Relaxed structures from a DFT study of an ordered monolayer of the carboxylic acid C3H6O2 (R-COOH → RCOO* + H*, R = ethyl, H* on a surface anion) on bare anatase TiO2(101)

They can include metastable forms, forms that only their symmetry keeps from distorting, and reference structures, such as a clean host or a free molecule. Many lattices were held, and may come from another functional. Learned potentials proposed many of the starting structures, and made any amorphous part.

A slab (6 C, 12 H, 36 O and 16 Ti atoms), relaxed in rev-vdW-DF2 with the first 12 atoms held:
70
Lattice="1.8875 5.1237 0 -7.5501 0 0 0 0 36" pbc="T T F"
O -3.777 1.525 1
O -0.002 1.525 1
O -5.664 3.627 1.66
O -1.889 3.627 1.66
Ti -3.776 3.12 1.879
Ti -0.001 3.12 1.879
Ti -3.777 0.345 2.408
Ti -0.002 0.345 2.408
O -3.777 5.083 2.402
O -0.002 5.083 2.402
O -3.776 2.171 3.378
O -0.001 2.171 3.378
O -5.661 5.035 4.476
O -1.887 5.034 4.481
Ti -3.774 1.651 5.325
Ti 0.002 1.654 5.331
O -5.661 2.068 5.395
O -1.888 2.07 5.394
O -3.773 3.567 5.982
O 0.001 3.565 5.981
Ti -5.661 3.94 6.059
Ti -1.887 3.933 6.072
O -3.77 0.628 6.889
O -0.007 0.627 6.887
O -5.659 3.544 8.028
O -1.883 3.542 8.045
Ti -3.777 0.222 8.821
Ti 0.002 0.222 8.842
O -5.661 0.619 8.917
O -1.89 0.617 8.94
O -3.773 2.098 9.543
O 0 2.098 9.535
Ti -5.661 2.493 9.62
Ti -1.888 2.473 9.661
O -5.667 4.294 10.411
O -1.903 4.306 10.421
O -5.668 2.09 11.569
O -1.872 2.119 11.619
Ti -1.926 3.97 12.345
Ti -5.682 3.93 12.403
O -3.79 4.328 12.436
O -0.011 4.35 12.437
O -3.792 0.674 13.14
O -0.004 0.665 13.161
Ti -5.644 1.12 13.159
Ti -1.86 1.055 13.221
O -5.707 2.849 13.931
O -1.916 2.888 13.963
H -2.3 2.881 14.925
O -1.958 0.51 15.147
O -5.735 0.406 15.168
H -6.263 2.65 15.303
C -6.32 0.935 16.148
C -2.561 1.053 16.168
O -6.593 2.218 16.201
O -2.8 2.285 16.255
H -1.866 4.565 16.801
H -5.679 4.571 16.875
C -6.772 0.089 17.3
C -2.987 0.094 17.256
H -4.066 4.514 17.539
H -0.258 4.537 17.468
H -0.523 1.559 18.243
H -4.305 1.491 18.275
C -3.508 0.774 18.517
C 0.273 0.854 18.519
H -2.713 1.336 19.029
H -6.471 1.433 18.994
H -3.908 0.029 19.223
H -0.127 0.153 19.267

A slab (6 C, 12 H, 36 O and 16 Ti atoms), relaxed in rev-vdW-DF2 with the first 12 atoms held:
70
Lattice="1.8875 5.1237 0 -7.5501 0 0 0 0 36" pbc="T T F"
O -3.777 1.525 1
O -0.002 1.525 1
O -5.664 3.627 1.66
O -1.889 3.627 1.66
Ti -3.776 3.12 1.879
Ti -0.001 3.12 1.879
Ti -3.777 0.345 2.408
Ti -0.002 0.345 2.408
O -3.777 5.083 2.402
O -0.002 5.083 2.402
O -3.776 2.171 3.378
O -0.001 2.171 3.378
O -5.658 5.036 4.475
O -1.89 5.032 4.48
Ti -3.772 1.652 5.328
Ti 0.002 1.651 5.326
O -5.66 2.07 5.39
O -1.887 2.066 5.398
O -3.77 3.562 5.994
O -0.001 3.569 5.965
Ti -5.662 3.933 6.065
Ti -1.884 3.937 6.071
O -3.774 0.625 6.888
O 0.003 0.632 6.888
O -5.689 3.538 8.015
O -1.851 3.553 8.059
Ti -3.764 0.23 8.828
Ti -0.002 0.218 8.827
O -5.661 0.6 8.929
O -1.881 0.639 8.936
O -3.766 2.123 9.466
O -0.001 2.079 9.607
Ti -5.659 2.472 9.624
Ti -1.886 2.493 9.669
O -5.691 4.273 10.378
O -1.855 4.335 10.45
O -5.499 2.101 11.558
O -2.035 2.153 11.632
Ti -5.61 3.94 12.337
Ti -1.919 4.003 12.384
O -3.755 4.375 12.454
O -0.002 4.36 12.485
O 0.019 0.801 12.718
Ti -1.778 1.055 13.164
Ti -5.671 1.203 13.227
O -3.778 0.591 13.48
O -5.658 2.907 13.891
O -1.884 2.846 13.977
H -1.695 3.133 14.929
O -6.411 0.539 15.04
O -1.138 0.53 15.05
H -3.744 0.5 15.338
C 0.006 0.37 15.603
O -3.791 0.622 16.334
O -1.488 3.514 16.463
H -6.206 2.977 16.645
H -4.453 3.241 16.668
C -1.705 4.612 16.99
C -5.636 5.046 17.046
C -5.399 3.531 17.147
H -0.928 0.208 17.511
H -6.712 0.473 17.55
H -5.363 3.224 18.205
C -1.773 4.788 18.489
H -4.618 0.165 18.716
H -2.88 0.393 18.772
H -2.423 2.776 18.971
H -0.663 2.996 19.028
C -1.626 3.479 19.254
H -1.683 3.656 20.338

A slab (6 C, 12 H, 36 O and 16 Ti atoms), relaxed in rev-vdW-DF2 with the first 12 atoms held:
70
Lattice="1.8875 5.1237 0 -7.5501 0 0 0 0 36" pbc="T T F"
O -3.777 1.525 1
O -0.002 1.525 1
O -5.664 3.627 1.66
O -1.889 3.627 1.66
Ti -3.776 3.12 1.879
Ti -0.001 3.12 1.879
Ti -3.777 0.345 2.408
Ti -0.002 0.345 2.408
O -3.777 5.083 2.402
O -0.002 5.083 2.402
O -3.776 2.171 3.378
O -0.001 2.171 3.378
O -5.66 5.035 4.478
O -1.889 5.034 4.481
Ti -3.774 1.65 5.321
Ti 0.003 1.654 5.33
O -5.66 2.069 5.396
O -1.888 2.071 5.393
O -3.773 3.567 5.986
O 0.002 3.566 5.979
Ti -5.661 3.94 6.064
Ti -1.887 3.929 6.077
O -3.765 0.629 6.889
O -0.004 0.632 6.889
O -5.669 3.549 8.032
O -1.879 3.545 8.049
Ti -3.772 0.228 8.811
Ti 0.005 0.231 8.842
O -5.657 0.627 8.917
O -1.885 0.626 8.944
O -3.77 2.108 9.529
O 0.001 2.099 9.565
Ti -5.657 2.497 9.627
Ti -1.889 2.477 9.678
O -5.649 4.304 10.41
O -1.882 4.316 10.419
O -5.632 2.111 11.575
O -1.924 2.137 11.641
Ti -1.881 3.998 12.332
Ti -5.649 3.969 12.397
O -3.762 4.363 12.438
O 0.009 4.393 12.415
O 0.013 0.703 13.126
O -3.77 0.679 13.205
Ti -5.647 1.143 13.164
Ti -1.864 1.088 13.273
O -5.668 2.884 13.929
O -1.818 2.911 13.981
H -1.549 3.322 14.891
O -1.826 0.404 15.118
O -5.75 0.449 15.172
H -5.73 2.752 15.369
O -1.19 4.025 16.229
C -0.518 5.083 16.187
C -5.842 1.059 16.265
O -5.803 2.367 16.358
H -1.323 1.416 17.32
C -2.238 0.815 17.431
H -3.066 1.552 17.404
H -5.006 4.769 17.404
C -5.995 0.274 17.537
H -3.265 4.683 17.547
C -2.259 0.025 18.737
C -6.065 1.101 18.816
H 0.633 1.798 18.797
H 0.467 4.435 18.777
H -1.3 4.569 18.84
H -5.152 1.699 18.959
H -2.173 0.701 19.602
H -6.181 0.442 19.689

A slab (6 C, 12 H, 52 O and 24 Ti atoms), relaxed in rev-vdW-DF2 with the first 18 atoms held:
94
Lattice="-5.6626 -5.1237 0 5.6626 -5.1237 0 0 0 36" pbc="T T F"
O -0.002 -8.722 1
O -1.889 -3.598 1
O 1.886 -3.598 1
O -1.889 -6.62 1.66
O 1.886 -6.62 1.66
O -0.002 -1.496 1.66
Ti -0.001 -7.128 1.879
Ti -1.889 -2.004 1.879
Ti 1.886 -2.004 1.879
Ti -0.002 -9.903 2.408
O -3.777 -5.164 2.402
O -0.002 -5.164 2.402
O 3.773 -5.164 2.402
Ti -1.89 -4.779 2.408
Ti 1.885 -4.779 2.408
O -0.001 -8.077 3.378
O -1.889 -2.953 3.378
O 1.886 -2.953 3.378
O -1.892 -5.212 4.483
O 1.885 -5.208 4.482
O 0.001 -0.089 4.481
Ti -0.005 -8.589 5.322
Ti -1.888 -3.468 5.323
Ti 1.886 -3.474 5.324
O -1.891 -8.171 5.393
O 1.885 -8.178 5.401
O -0.001 -3.046 5.392
O -3.777 -6.675 5.993
O -0.005 -6.68 5.981
O 3.775 -6.679 5.981
Ti -1.892 -6.31 6.078
Ti 1.886 -6.316 6.084
Ti -0.001 -1.186 6.073
O -0.019 -9.61 6.886
O -1.873 -4.487 6.887
O 1.884 -4.48 6.894
O 1.885 -6.685 8.024
O -1.892 -6.684 8.06
O -0.001 -1.559 8.058
Ti -0.004 -9.991 8.813
Ti -1.89 -4.873 8.82
Ti 1.885 -4.889 8.824
O -3.778 -4.495 8.904
O 0.004 -4.472 8.952
O 3.765 -4.472 8.95
O -0.002 -8.123 9.515
O -1.892 -3.001 9.515
O 1.884 -3.008 9.611
Ti 1.884 -7.766 9.661
Ti -1.892 -7.742 9.68
Ti -0.003 -2.617 9.672
O 1.886 -5.964 10.385
O -1.905 -5.889 10.436
O 0.008 -0.759 10.434
O 1.883 -8.159 11.593
O -1.772 -8.052 11.628
O -0.123 -2.919 11.62
Ti 1.886 -6.312 12.333
Ti 0.018 -1.054 12.347
Ti -1.916 -6.188 12.358
O -0.01 -5.878 12.498
O 3.776 -5.875 12.503
O -3.782 -5.848 12.475
O 1.884 -4.326 12.679
O -1.863 -4.406 13.244
Ti 0.051 -4.013 13.16
Ti 3.704 -4.01 13.182
O -0.035 -9.531 13.264
Ti -3.78 -3.896 13.355
O 1.882 -7.298 13.922
O -1.984 -7.33 13.991
O 0.07 -2.209 13.985
H -2.622 -7.093 14.745
H 0.705 -2.02 14.734
O 0.736 -4.568 14.997
O 3.005 -4.586 15.022
O -3.773 -4.581 15.242
C 1.861 -4.907 15.503
O -3.737 -6.74 15.873
C -3.879 -5.503 16.125
H 0.138 -6.99 16.264
H 2.608 -6.518 16.629
C 1.841 -5.738 16.762
H -0.609 -9.554 16.897
C 0.475 -6.337 17.084
H -0.283 -5.551 17.221
C -4.271 -5.072 17.519
H -0.526 -0.992 17.466
H 2.202 -5.083 17.577
C 5.52 -5.098 17.637
H -3.892 -4.055 17.699
H 0.527 -6.932 18.008
H -3.819 -5.765 18.244
H 5.209 -4.776 18.642

A slab (6 C, 12 H, 52 O and 24 Ti atoms), relaxed in rev-vdW-DF2 with the first 18 atoms held:
94
Lattice="-9.4376 5.1237 0 -1.8875 -5.1237 0 0 0 36" pbc="T T F"
O -1.889 -3.598 1
O -7.552 1.525 1
O -3.777 1.525 1
O -7.552 -1.496 1.66
O -3.777 -1.496 1.66
O -9.44 3.627 1.66
Ti -5.664 -2.004 1.879
Ti -1.889 -2.004 1.879
Ti -7.551 3.12 1.879
Ti -1.89 -4.779 2.408
O -9.439 -0.04 2.402
O -5.664 -0.04 2.402
O -1.889 -0.04 2.402
Ti -7.552 0.345 2.408
Ti -3.777 0.345 2.408
O -5.664 -2.953 3.378
O -1.889 -2.953 3.378
O -7.552 2.171 3.378
O -7.547 -0.093 4.484
O -3.777 -0.092 4.483
O -9.439 5.034 4.47
Ti -1.895 -3.463 5.312
Ti -7.543 1.642 5.336
Ti -3.778 1.649 5.333
O -3.777 -3.057 5.399
O -9.438 2.066 5.388
O -5.662 2.069 5.395
O -5.662 -1.561 5.99
O -1.891 -1.559 5.972
O -7.548 3.564 5.983
Ti -9.435 3.922 6.048
Ti -7.55 -1.186 6.079
Ti -3.78 -1.183 6.077
O -1.885 -4.495 6.875
O -7.545 0.624 6.896
O -3.786 0.629 6.893
O -9.445 3.539 8.013
O -7.541 -1.584 8.054
O -3.766 -1.569 8.052
Ti -1.903 -4.874 8.777
Ti -7.536 0.195 8.86
Ti -3.776 0.228 8.852
O -9.441 0.609 8.921
O -1.886 0.646 8.911
O -5.659 0.599 8.967
O -5.668 -3.011 9.538
O -7.541 2.099 9.504
O -1.884 -3.036 9.572
Ti -9.423 2.46 9.601
Ti -3.775 -2.621 9.663
Ti -5.663 2.489 9.68
O -7.582 -0.835 10.45
O -3.737 -0.802 10.44
O -9.472 4.294 10.36
O -3.863 -2.987 11.591
O -9.307 2.143 11.575
O -5.68 2.077 11.633
Ti -9.476 4.031 12.231
Ti -3.804 -1.145 12.425
Ti -7.537 -1.2 12.471
O -9.453 -0.789 12.528
O -5.676 -0.764 12.467
O -1.891 -0.807 12.513
O -1.891 -4.325 12.688
Ti -9.469 1.078 13.125
Ti -3.754 -3.965 13.191
O -3.751 0.684 13.241
O -7.59 0.683 13.264
Ti -5.674 1.162 13.284
O -3.786 -2.259 13.972
O -9.519 2.928 13.95
O -5.644 2.855 13.99
H -0.854 -2.023 14.523
O -1.116 0.488 15.04
O -10.162 0.611 15.046
H -4.609 -1.891 15.207
O -5.693 0.257 15.175
C -1.858 -4.748 15.596
C -5.978 -0.692 15.94
O -5.278 -1.795 16
H -7.897 0.032 16.376
H -6.21 2.638 16.496
H -9.361 2.89 16.686
H -1.571 -1.536 16.809
C -7.139 -0.583 16.891
C -9.403 5.047 17.043
C -9.982 3.635 17.208
C -7.718 -1.917 17.357
H -10.26 -0.026 17.424
H -2.469 -4.479 17.607
H -6.781 0.022 17.747
H -5.07 2.594 17.863
H -6.659 3.379 18.061
H -10.022 3.361 18.273

A slab (6 C, 12 H, 52 O and 24 Ti atoms), relaxed in rev-vdW-DF2 with the first 18 atoms held:
94
Lattice="-5.6626 -5.1237 0 5.6626 -5.1237 0 0 0 36" pbc="T T F"
O -0.002 -8.722 1
O -1.889 -3.598 1
O 1.886 -3.598 1
O -1.889 -6.62 1.66
O 1.886 -6.62 1.66
O -0.002 -1.496 1.66
Ti -0.001 -7.128 1.879
Ti -1.889 -2.004 1.879
Ti 1.886 -2.004 1.879
Ti -0.002 -9.903 2.408
O -3.777 -5.164 2.402
O -0.002 -5.164 2.402
O 3.773 -5.164 2.402
Ti -1.89 -4.779 2.408
Ti 1.885 -4.779 2.408
O -0.001 -8.077 3.378
O -1.889 -2.953 3.378
O 1.886 -2.953 3.378
O -1.888 -5.215 4.482
O 1.883 -5.213 4.476
O -0.002 -0.084 4.468
Ti -0.004 -8.576 5.332
Ti -1.889 -3.487 5.33
Ti 1.886 -3.466 5.326
O -1.892 -8.175 5.395
O 1.887 -8.177 5.391
O -0.002 -3.055 5.393
O -3.779 -6.68 5.975
O -0.002 -6.681 5.981
O 3.773 -6.678 5.971
Ti -0.007 -1.176 6.028
Ti -1.894 -6.312 6.091
Ti 1.894 -6.311 6.054
O -0.004 -9.614 6.883
O -1.898 -4.497 6.893
O 1.898 -4.5 6.886
O -1.888 -6.711 8.049
O 1.883 -6.712 8.037
O -0.009 -1.57 8.001
Ti -0.007 -10.003 8.836
Ti 1.888 -4.903 8.82
Ti -1.889 -4.942 8.851
O -3.775 -4.509 8.933
O -0.003 -4.514 8.904
O 3.771 -4.52 8.952
O -1.89 -3.023 9.52
O 1.884 -3.027 9.505
Ti -0.008 -2.626 9.536
O -0.004 -8.157 9.554
Ti 1.898 -7.771 9.627
Ti -1.9 -7.777 9.713
O -1.882 -5.961 10.438
O 1.868 -5.958 10.421
O 0.021 -0.844 10.397
O -0.003 -3.044 11.498
O -1.934 -8.179 11.622
O 1.909 -8.166 11.611
Ti -1.872 -6.364 12.45
Ti 1.904 -6.273 12.353
O 0.004 -5.937 12.449
O 3.774 -5.925 12.401
Ti -0.021 -1.14 12.373
O -3.762 -5.891 12.456
Ti -0.004 -3.966 13.012
O -0.002 -9.576 13.136
O -1.847 -4.468 13.228
O 1.857 -4.5 13.25
Ti -3.744 -4.043 13.178
Ti 3.78 -4.005 13.344
O 0.04 -2.321 13.895
O -1.89 -7.409 13.984
O 1.927 -7.402 13.971
H 2.156 -6.952 14.915
O 3.807 -4.87 15.113
O -3.764 -4.798 15.133
H 0.812 -1.842 15.145
C -3.611 -5.685 15.997
H -0.818 -5.71 15.972
O 1.389 -1.693 16
H -1.394 -4.018 16.116
O 2.404 -6.285 16.158
C 3.171 -5.286 16.157
C -1.284 -4.975 16.648
H -0.776 -8.247 16.674
C -2.65 -5.478 17.136
C 3.365 -4.493 17.433
H 2.545 -3.749 17.434
H -0.124 -9.647 17.55
C -0.944 -8.913 17.532
H -0.61 -4.824 17.504
H -2.562 -6.413 17.707
H -3.109 -4.721 17.798
H 3.18 -5.166 18.284
H -0.883 -8.319 18.456

A slab (3 C, 6 H, 34 O and 16 Ti atoms), relaxed in rev-vdW-DF2 with the first 12 atoms held:
59
Lattice="1.8875 5.1237 0 -7.5501 0 0 0 0 36" pbc="T T F"
O -3.777 1.525 1
O -0.002 1.525 1
O -5.664 3.627 1.66
O -1.889 3.627 1.66
Ti -3.776 3.12 1.879
Ti -0.001 3.12 1.879
Ti -3.777 0.345 2.408
Ti -0.002 0.345 2.408
O -3.777 5.083 2.402
O -0.002 5.083 2.402
O -3.776 2.171 3.378
O -0.001 2.171 3.378
O -5.666 5.034 4.485
O -1.883 5.038 4.479
Ti -3.773 1.651 5.326
Ti 0.002 1.655 5.324
O -5.662 2.07 5.398
O -1.885 2.073 5.393
O -3.776 3.57 5.973
O 0.004 3.565 5.997
Ti -5.66 3.936 6.077
Ti -1.889 3.934 6.075
O -3.775 0.637 6.891
O 0.004 0.631 6.89
O -1.911 3.547 8.024
O -5.633 3.56 8.067
Ti -3.775 0.226 8.83
Ti 0.009 0.247 8.819
O -5.657 0.648 8.945
O -1.886 0.613 8.931
O 0.008 2.129 9.488
O -3.777 2.091 9.603
Ti -1.886 2.481 9.646
Ti -5.66 2.497 9.683
O -1.908 4.287 10.388
O -5.632 4.351 10.451
O -1.761 2.111 11.57
O -5.783 2.176 11.649
Ti -1.836 3.944 12.346
Ti -5.69 4.052 12.359
O -3.766 4.365 12.508
O 0.017 4.355 12.488
O -3.754 0.796 12.745
Ti -5.564 1.067 13.179
O 0.007 0.659 13.333
Ti -1.894 1.207 13.257
O -1.892 2.908 13.914
O -5.635 2.888 14.012
H -5.205 3.157 14.844
O -4.912 0.509 15.056
O -2.637 0.497 15.065
C -3.773 0.15 15.533
H -3.326 2.927 16.145
H -1.015 3.746 16.704
C -1.89 4.411 16.775
C -3.18 3.623 16.985
H -4.05 4.292 17.053
H -1.698 5.09 17.627
H -3.124 3.033 17.912

A slab (3 C, 6 H, 34 O and 16 Ti atoms), relaxed in rev-vdW-DF2 with the first 12 atoms held:
59
Lattice="1.8875 5.1237 0 -7.5501 0 0 0 0 36" pbc="T T F"
O -3.777 1.525 1
O -0.002 1.525 1
O -5.664 3.627 1.66
O -1.889 3.627 1.66
Ti -3.776 3.12 1.879
Ti -0.001 3.12 1.879
Ti -3.777 0.345 2.408
Ti -0.002 0.345 2.408
O -3.777 5.083 2.402
O -0.002 5.083 2.402
O -3.776 2.171 3.378
O -0.001 2.171 3.378
O -5.663 5.032 4.478
O -1.885 5.035 4.469
Ti 0.003 1.648 5.337
Ti -3.774 1.661 5.338
O -5.662 2.066 5.393
O -1.884 2.066 5.393
O -3.773 3.564 5.974
O 0.003 3.565 5.98
Ti -1.883 3.948 6.031
Ti -5.662 3.941 6.057
O -3.78 0.619 6.886
O 0.01 0.613 6.893
O -5.656 3.516 8.036
O -1.89 3.529 8.007
Ti -3.775 0.2 8.86
Ti 0.005 0.177 8.859
O -5.662 0.575 8.945
O -1.883 0.585 8.91
O -3.775 2.071 9.526
O 0.005 2.073 9.513
Ti -1.879 2.478 9.55
Ti -5.665 2.465 9.628
O -5.669 4.243 10.438
O -1.871 4.243 10.417
O -1.875 2.006 11.502
O -5.679 1.999 11.594
Ti -1.88 3.85 12.449
O -3.772 4.257 12.448
Ti -5.654 3.83 12.459
O 0.008 4.209 12.48
Ti -1.887 1.07 13.017
O -3.747 0.559 13.221
Ti -5.687 1.018 13.175
O -0.018 0.56 13.26
O -1.904 2.677 13.903
O -5.604 2.738 13.968
O -5.547 0.272 15.194
H -4.906 2.505 15.339
H -0.981 4.006 15.765
C -4.841 0.754 16.111
O -4.522 2.031 16.175
H -2.171 0.335 16.562
C -0.93 4.579 16.704
C -2.344 5.001 17.162
H -2.982 4.114 17.279
H -0.47 3.937 17.47
H -4.177 0.429 18.112

A slab (3 C, 6 H, 34 O and 16 Ti atoms), relaxed in rev-vdW-DF2 with the first 12 atoms held:
59
Lattice="1.8875 5.1237 0 -7.5501 0 0 0 0 36" pbc="T T F"
O -3.777 1.525 1
O -0.002 1.525 1
O -5.664 3.627 1.66
O -1.889 3.627 1.66
Ti -3.776 3.12 1.879
Ti -0.001 3.12 1.879
Ti -3.777 0.345 2.408
Ti -0.002 0.345 2.408
O -3.777 5.083 2.402
O -0.002 5.083 2.402
O -3.776 2.171 3.378
O -0.001 2.171 3.378
O -5.658 5.038 4.478
O -1.89 5.034 4.485
Ti -3.772 1.655 5.324
Ti 0.002 1.651 5.326
O -5.659 2.072 5.394
O -1.887 2.071 5.398
O -3.77 3.565 5.996
O 0 3.57 5.973
Ti -5.662 3.934 6.072
Ti -1.884 3.936 6.078
O -3.769 0.631 6.89
O 0 0.637 6.89
O -5.686 3.547 8.022
O -1.858 3.56 8.068
Ti -3.766 0.243 8.818
Ti -0.001 0.226 8.828
O -5.66 0.613 8.929
O -1.882 0.646 8.946
O -3.766 2.129 9.485
O -0.002 2.091 9.601
Ti -5.661 2.481 9.64
Ti -1.886 2.494 9.687
O -5.681 4.287 10.385
O -1.856 4.35 10.451
O -5.534 2.112 11.565
O -2.005 2.175 11.652
Ti -5.606 3.946 12.342
Ti -1.909 4.049 12.357
O -3.754 4.357 12.488
O 0.011 4.364 12.509
O 0.022 0.797 12.743
Ti -1.785 1.064 13.189
Ti -5.663 1.21 13.247
O -3.764 0.661 13.332
O -5.66 2.91 13.908
O -1.856 2.889 14.016
H -1.395 3.156 14.831
O -6.407 0.51 15.054
O -1.13 0.5 15.064
C 0.019 0.138 15.523
H -4.012 3.059 16.123
H 1.1 3.61 16.558
C -5.648 4.346 16.727
C -4.311 3.662 16.993
H -3.518 4.399 17.188
H 1.581 4.957 17.592
H -4.391 2.999 17.868

A slab (32 O and 16 Ti atoms), relaxed in rev-vdW-DF2 with the first 12 atoms held:
48
Lattice="1.8875 5.1237 0 -7.5501 0 0 0 0 36" pbc="T T F"
O -3.777 1.525 1
O -0.002 1.525 1
O -5.664 3.627 1.66
O -1.889 3.627 1.66
Ti -3.776 3.12 1.879
Ti -0.001 3.12 1.879
Ti -3.777 0.345 2.408
Ti -0.002 0.345 2.408
O -3.777 5.083 2.402
O -0.002 5.083 2.402
O -3.776 2.171 3.378
O -0.001 2.171 3.378
O -5.661 5.035 4.475
O -1.886 5.035 4.475
Ti -3.773 1.659 5.342
Ti 0.002 1.661 5.342
O -5.661 2.069 5.395
O -1.886 2.069 5.395
O -3.773 3.566 5.98
O 0.002 3.566 5.98
Ti -5.66 3.953 6.038
Ti -1.886 3.952 6.04
O -3.773 0.616 6.893
O 0.002 0.616 6.892
O -5.658 3.52 8.022
O -1.883 3.52 8.022
Ti -3.772 0.185 8.874
Ti 0.004 0.186 8.874
O -5.658 0.572 8.934
O -1.884 0.572 8.933
O -3.771 2.068 9.521
O 0.004 2.067 9.521
Ti -5.658 2.478 9.574
Ti -1.883 2.477 9.575
O -5.658 4.228 10.438
O -1.882 4.228 10.438
O -5.656 1.969 11.538
O -1.881 1.968 11.538
Ti -5.654 3.807 12.499
Ti -1.88 3.806 12.499
O -3.768 4.194 12.483
O 0.008 4.194 12.483
Ti -5.654 1.033 13.059
Ti -1.879 1.032 13.059
O -3.767 0.517 13.295
O 0.008 0.517 13.294
O -5.654 2.64 13.935
O -1.88 2.639 13.934
